Relaxed surfaces of CaHfO3 (Pnma)

Miller indices refer to the conventional cell with roughly a = 5.7 Å, b = 8.0 Å, c = 5.5 Å. A slab's termination, or an adsorbate's site, needn't be the most stable one. Unless it was free, the lattice is the bulk crystal's, which may come from another functional.

A (010) slab (8 Ca, 8 Hf and 24 O atoms), relaxed in r2SCAN with the first 14 atoms held:
40
Lattice="5.555 0 0 0 5.7343 0 0 0 29.404" pbc="T T F"
Hf 0 0 11.933
Hf 2.778 2.867 11.933
O 3.881 1.154 12.372
O 4.451 4.021 12.372
O 0.578 0.22 13.925
Ca 5.482 2.579 13.925
O 2.2 3.087 13.925
Ca 2.85 5.446 13.925
O 3.881 1.154 15.479
O 4.451 4.021 15.479
Hf 0 0 15.917
Hf 2.778 2.867 15.917
O 1.104 1.713 16.356
O 1.674 4.58 16.356
O 3.887 1.16 7.592
O 4.445 4.027 7.592
Hf 5.439 0.01 8.031
Hf 2.893 2.878 8.031
O 1.217 1.569 8.359
O 1.561 4.436 8.359
Ca 2.636 0.242 9.805
Ca 0.142 3.109 9.805
O 3.374 2.679 9.932
O 4.959 5.546 9.932
O 1.115 1.701 11.467
O 1.662 4.568 11.467
Ca 2.716 0.291 17.895
O 3.347 2.646 17.905
Ca 0.062 3.159 17.895
O 4.985 5.513 17.905
O 1.051 1.778 19.521
O 1.727 4.646 19.521
Hf 2.798 2.849 19.933
Hf 5.534 5.716 19.933
O 3.826 1.106 20.329
O 4.507 3.973 20.329
Ca 0.141 2.516 21.694
Ca 2.637 5.383 21.694
O 0.519 0.279 21.867
O 2.259 3.146 21.867

A (001) slab (8 Ca, 8 Hf and 24 O atoms), relaxed in r2SCAN:
40
Lattice="5.7343 0 0 0 7.9688 0 0 0 25.5604" pbc="T T F"
O 3.787 4.043 7.782
O 3.787 7.91 7.782
O 0.268 1.992 8.015
Ca 2.649 1.992 8.295
Ca 2.705 5.977 8.495
Hf 5.52 0.07 8.64
Hf 5.52 3.915 8.64
O 0.293 5.977 8.599
O 1.701 0.34 9.726
O 1.701 3.644 9.726
O 4.735 0.351 10.411
O 4.735 3.634 10.411
O 3.179 5.977 10.756
Hf 2.868 3.996 11.348
Hf 2.868 7.957 11.348
Ca 0.355 1.992 11.366
Ca 5.481 5.977 11.508
O 2.716 1.992 11.925
O 1.235 4.458 12.52
O 1.235 7.495 12.52
O 4.102 4.458 13.041
O 4.102 7.495 13.041
O 5.583 1.992 13.635
Ca 2.614 5.977 14.053
Ca 3.222 1.992 14.194
Hf 0.001 3.996 14.212
Hf 0.001 7.957 14.212
O 0.312 5.977 14.804
O 1.868 0.351 15.149
O 1.868 3.634 15.149
O 4.568 0.34 15.834
O 4.568 3.644 15.834
Hf 2.653 0.07 16.92
Hf 2.653 3.915 16.92
O 3.161 5.977 16.962
Ca 5.572 5.977 17.066
Ca 5.516 1.992 17.266
O 3.135 1.992 17.545
O 0.92 4.043 17.778
O 0.92 7.91 17.778

A (101) slab (12 Ca, 12 Hf and 36 O atoms), relaxed in r2SCAN with the first 20 atoms held:
60
Lattice="7.9688 0 0 0 7.9837 0 0 0 25.8154" pbc="T T F"
O 1.992 3.368 11.5
O 4.423 1.618 11.669
O 7.53 1.618 11.669
O 5.977 7.044 11.806
Hf 0 3.612 12.068
Hf 3.984 3.612 12.068
Hf 0 7.604 12.068
Hf 3.984 7.604 12.068
O 1.992 0.18 12.33
O 0.439 5.605 12.467
O 3.546 5.605 12.467
O 5.977 3.856 12.636
Ca 5.977 1.709 13.81
Ca 5.977 5.802 13.914
O 0.439 3.15 14.052
O 3.546 3.15 14.052
O 4.423 7.939 14.073
O 7.53 7.939 14.073
Ca 1.992 5.287 14.211
Ca 1.992 1.396 14.316
O 1.992 7.686 7.504
O 4.281 5.702 7.779
O 7.672 5.702 7.779
O 5.977 3.318 7.862
Hf 0.102 7.646 8.143
Hf 3.883 7.646 8.143
Hf 4.023 3.753 8.198
Hf 7.931 3.753 8.198
O 1.992 3.919 8.433
O 5.977 7.858 8.44
O 0.172 1.7 8.567
O 3.813 1.7 8.567
Ca 5.977 5.845 9.702
Ca 5.977 1.764 9.765
O 0.455 7.251 10.045
O 3.53 7.251 10.045
Ca 1.992 1.544 10.075
O 4.379 4.142 10.093
O 7.574 4.142 10.093
Ca 1.992 5.444 10.273
O 1.992 7.215 15.577
O 4.471 5.495 15.711
O 7.482 5.495 15.711
O 5.977 2.921 15.774
Hf 0.013 3.495 16.081
Hf 3.971 3.495 16.081
Hf 4.026 7.481 16.101
Hf 7.927 7.481 16.101
O 1.992 4.092 16.293
O 0.459 1.494 16.45
O 3.526 1.494 16.45
O 5.977 7.791 16.741
Ca 5.977 1.948 17.818
Ca 5.977 5.464 17.752
Ca 1.992 0.846 18.015
O 4.442 3.742 18.036
O 7.511 3.742 18.036
O 0.486 7.107 18.048
O 3.498 7.107 18.048
Ca 1.992 5.466 18.066

A (100) slab (8 Ca, 8 Hf and 24 O atoms), relaxed in r2SCAN:
40
Lattice="5.555 0 0 0 7.9688 0 0 0 25.9301" pbc="T T F"
O 0.951 4.112 7.79
O 0.951 7.841 7.79
O 3.305 5.977 8.329
Ca 0.147 1.992 8.428
Ca 5.514 5.977 8.701
O 2.485 1.992 8.776
Hf 2.625 4.081 8.758
Hf 2.625 7.873 8.758
O 4.485 0.398 9.775
O 4.485 3.587 9.775
O 1.772 4.403 10.485
O 1.772 7.551 10.485
Ca 2.884 1.992 11.231
O 4.984 5.977 11.291
Hf 5.511 3.998 11.487
Hf 5.511 7.955 11.487
O 0.58 1.992 11.664
Ca 2.718 5.977 11.94
O 3.9 0.43 12.686
O 3.9 3.554 12.686
O 1.122 4.414 13.244
O 1.122 7.539 13.244
Ca 5.495 1.992 13.99
O 3.357 5.977 14.266
Hf 2.734 0.013 14.443
Hf 2.734 3.971 14.443
O 2.206 1.992 14.639
Ca 0.106 5.977 14.699
O 4.549 0.418 15.445
O 4.549 3.566 15.445
O 1.707 4.382 16.155
O 1.707 7.571 16.155
Hf 5.402 0.096 17.172
Ca 2.737 1.992 17.229
Hf 5.402 3.888 17.172
O 5.262 5.977 17.154
Ca 2.924 5.977 17.502
O 0.528 1.992 17.601
O 3.729 0.128 18.14
O 3.729 3.857 18.14

A (121) slab (16 Ca, 16 Hf and 48 O atoms), relaxed in r2SCAN:
80
Lattice="7.9837 0 0 -0.2535 11.2773 0 0 0 25.9271" pbc="T T F"
O 7.65 9.473 7.719
O 3.838 1.804 7.812
O 7.796 3.667 7.925
O 3.927 7.605 7.873
O 1.944 5.517 8.176
Ca 1.762 8.444 8.265
Ca 2.023 2.984 8.485
Ca 5.801 2.851 8.577
Ca 5.996 8.284 8.712
O 1.946 10.699 8.691
Hf 4.076 0.171 8.845
O 6.175 0.522 8.755
Hf 0.009 5.384 8.821
Hf 3.835 5.918 8.841
Hf -0.151 11.075 8.8
O 5.928 5.728 8.884
O 0.166 7.405 9.639
O 3.751 3.941 9.78
O 0.76 1.574 9.913
O 4.49 9.669 9.891
O 3.439 6.783 10.527
O 7.592 10.189 10.522
O 3.862 0.999 10.608
O 0.357 4.605 10.571
O 6.12 2.734 10.939
Ca 6.015 0.135 11.402
Ca 1.905 0.066 11.501
Hf 0.13 2.737 11.516
Hf 4.138 2.892 11.526
Hf 0.018 8.346 11.477
Hf 3.993 8.531 11.489
O 5.991 7.86 11.572
O 1.991 9.027 11.632
Ca 6.301 5.552 11.782
Ca 2.182 5.418 11.868
O 2.133 2.881 12.096
O 4.375 4.608 12.617
O 0.418 6.705 12.623
O 7.807 1.063 12.663
O 4.527 10.065 12.793
O 7.575 4.005 13.134
O 4.549 1.729 13.264
O 3.7 7.364 13.304
O 7.727 9.461 13.311
O 1.985 11.189 13.831
Ca 5.802 8.518 14.145
Ca 1.937 8.652 14.059
O 2.128 5.043 14.295
Hf 4.242 0.055 14.411
Ca 2.467 2.726 14.427
Hf 0.126 5.539 14.438
O 6.111 6.209 14.355
Hf -0.02 11.178 14.401
Ca 6.34 2.658 14.525
Hf 4.101 5.724 14.45
O 6.236 0.058 14.988
O 0.51 1.793 15.319
O 4.511 3.88 15.405
O 0.679 7.287 15.4
O 3.762 9.465 15.356
O 3.612 1.218 16.014
O 7.613 4.4 16.036
O 0.367 10.129 16.147
O 3.952 6.664 16.288
O 6.174 8.342 17.043
Hf 0.296 2.621 17.082
Hf 4.27 2.995 17.127
Hf 0.284 8.151 17.086
Hf 4.11 8.686 17.106
O 6.181 2.27 17.172
O 2.173 3.371 17.237
Ca 6.106 5.786 17.215
Ca 2.095 11.085 17.442
Ca 6.302 11.218 17.35
Ca 2.356 5.626 17.662
O 2.175 8.553 17.751
O 4.307 10.403 18.002
O 0.534 0.988 18.115
O 0.191 6.464 18.054
O 4.452 4.597 18.208
